Relaxed surfaces of GaSbTi2O8 (Immm)

Miller indices refer to the conventional cell with roughly a = 6.5 Å, b = 6.5 Å, c = 6.0 Å. A slab's termination, or an adsorbate's site, needn't be the most stable one. Unless it was free, the lattice is the bulk crystal's, which may come from another functional.

A (100) slab (4 Ga, 32 O, 4 Sb and 8 Ti atoms), relaxed in r2SCAN:
48
Lattice="5.9754 0 0 0 6.5268 0 0 0 27.0251" pbc="T T F"
O 2.988 3.263 7.28
O 0 3.263 7.354
O 1.491 1.226 8.433
O 4.484 1.226 8.433
Ti 1.523 3.263 8.373
Ti 4.452 3.263 8.373
O 1.491 5.301 8.433
O 4.484 5.301 8.433
Ga 0 0 8.787
Sb 2.988 0 8.758
O 0 3.263 9.832
O 2.988 3.263 9.769
O 0 0 10.663
O 2.988 0 10.661
Ga 2.988 3.263 11.652
Sb 0 3.263 11.772
O 1.502 1.969 11.869
O 4.473 1.969 11.869
O 1.502 4.558 11.869
O 4.473 4.558 11.869
Ti 1.44 0 11.993
Ti 4.535 0 11.993
O 0 0 13.173
O 2.988 0 13.197
O 0 3.263 13.828
O 2.988 3.263 13.852
Ti 1.547 3.263 15.032
Ti 4.428 3.263 15.032
O 1.485 1.294 15.157
O 4.49 1.294 15.157
O 1.485 5.233 15.157
O 4.49 5.233 15.157
Sb 2.988 0 15.253
Ga 0 0 15.373
O 0 3.263 16.364
O 2.988 3.263 16.362
O 2.988 0 17.193
O 0 0 17.256
Ga 2.988 3.263 18.238
Sb 0 3.263 18.267
O 1.497 2.038 18.593
O 4.479 2.038 18.593
O 1.497 4.489 18.593
O 4.479 4.489 18.593
Ti 1.464 0 18.653
Ti 4.511 0 18.653
O 0 0 19.745
O 2.988 0 19.672

A (010) slab (4 Ga, 32 O, 4 Sb and 8 Ti atoms), relaxed in r2SCAN:
48
Lattice="5.9754 0 0 0 6.529 0 0 0 27.061" pbc="T T F"
O 1.491 0 7.224
O 4.485 0 7.224
Ga 0 0 8.31
Sb 2.988 0 8.378
O 2.988 2.058 8.518
O 2.988 4.471 8.518
O 0 2.052 8.55
O 0 4.477 8.55
Ti 1.451 3.265 8.835
Ti 4.524 3.265 8.835
O 1.527 0 9.836
O 4.449 0 9.836
O 1.487 3.265 10.657
O 4.489 3.265 10.657
Ti 1.546 0 11.695
Ti 4.429 0 11.695
O 0 1.279 11.843
O 2.988 1.264 11.843
O 0 5.25 11.843
O 2.988 5.265 11.843
Sb 0 3.265 12.034
Ga 2.988 3.265 12.05
O 1.505 3.265 13.244
O 4.47 3.265 13.244
O 1.482 0 13.817
O 4.493 0 13.817
Ga 0 0 15.01
Sb 2.988 0 15.027
O 0 2 15.218
O 2.988 1.986 15.218
O 0 4.529 15.218
O 2.988 4.543 15.218
Ti 1.441 3.265 15.366
Ti 4.534 3.265 15.366
O 1.501 0 16.404
O 4.474 0 16.404
O 1.461 3.265 17.225
O 4.514 3.265 17.225
Ti 1.536 0 18.226
Ti 4.439 0 18.226
O 0 1.207 18.543
O 2.988 1.213 18.511
O 0 5.322 18.543
O 2.988 5.316 18.511
Sb 0 3.265 18.683
Ga 2.988 3.265 18.751
O 1.497 3.265 19.837
O 4.478 3.265 19.837

A (110) slab (3 Ga, 24 O, 3 Sb and 6 Ti atoms), relaxed in r2SCAN with the first 12 atoms held:
36
Lattice="5.4985 0 0 -2.2516 5.0163 0 0 0 28.0438" pbc="T T F"
O 2.813 1.738 11.966
O -1.054 4.241 11.976
Ti -1.096 2.548 12.861
Ti 0.474 4.973 12.861
O 0.432 3.279 13.746
O 4.316 0.766 13.756
O 1.581 0.761 14.26
O 3.2 3.262 14.26
Ga 1.627 2.506 15.169
Sb -2.248 5.014 15.169
O 0.055 1.749 16.078
O 1.674 4.25 16.078
O 2.988 1.625 7.338
O -0.755 4.048 7.325
Ti 2.69 0.074 8.281
Ti 4.281 2.532 8.281
O 4.448 0.68 9.034
O 0.587 3.179 9.088
O 1.64 0.714 9.678
O 3.267 3.228 9.678
Ga 5.46 0.025 10.517
Sb 1.628 2.505 10.568
O 0.052 1.734 11.461
O 1.686 4.259 11.461
O 2.817 1.736 16.613
O -1.068 4.25 16.605
Ti 2.772 0.046 17.488
Ti 4.34 2.469 17.488
O 4.352 0.742 18.343
O 0.469 3.255 18.354
O 1.69 0.703 18.956
O 3.297 3.187 18.956
Ga 5.412 0.056 19.8
Sb 1.572 2.541 19.798
O 0.272 1.594 20.825
O 1.904 4.115 20.825
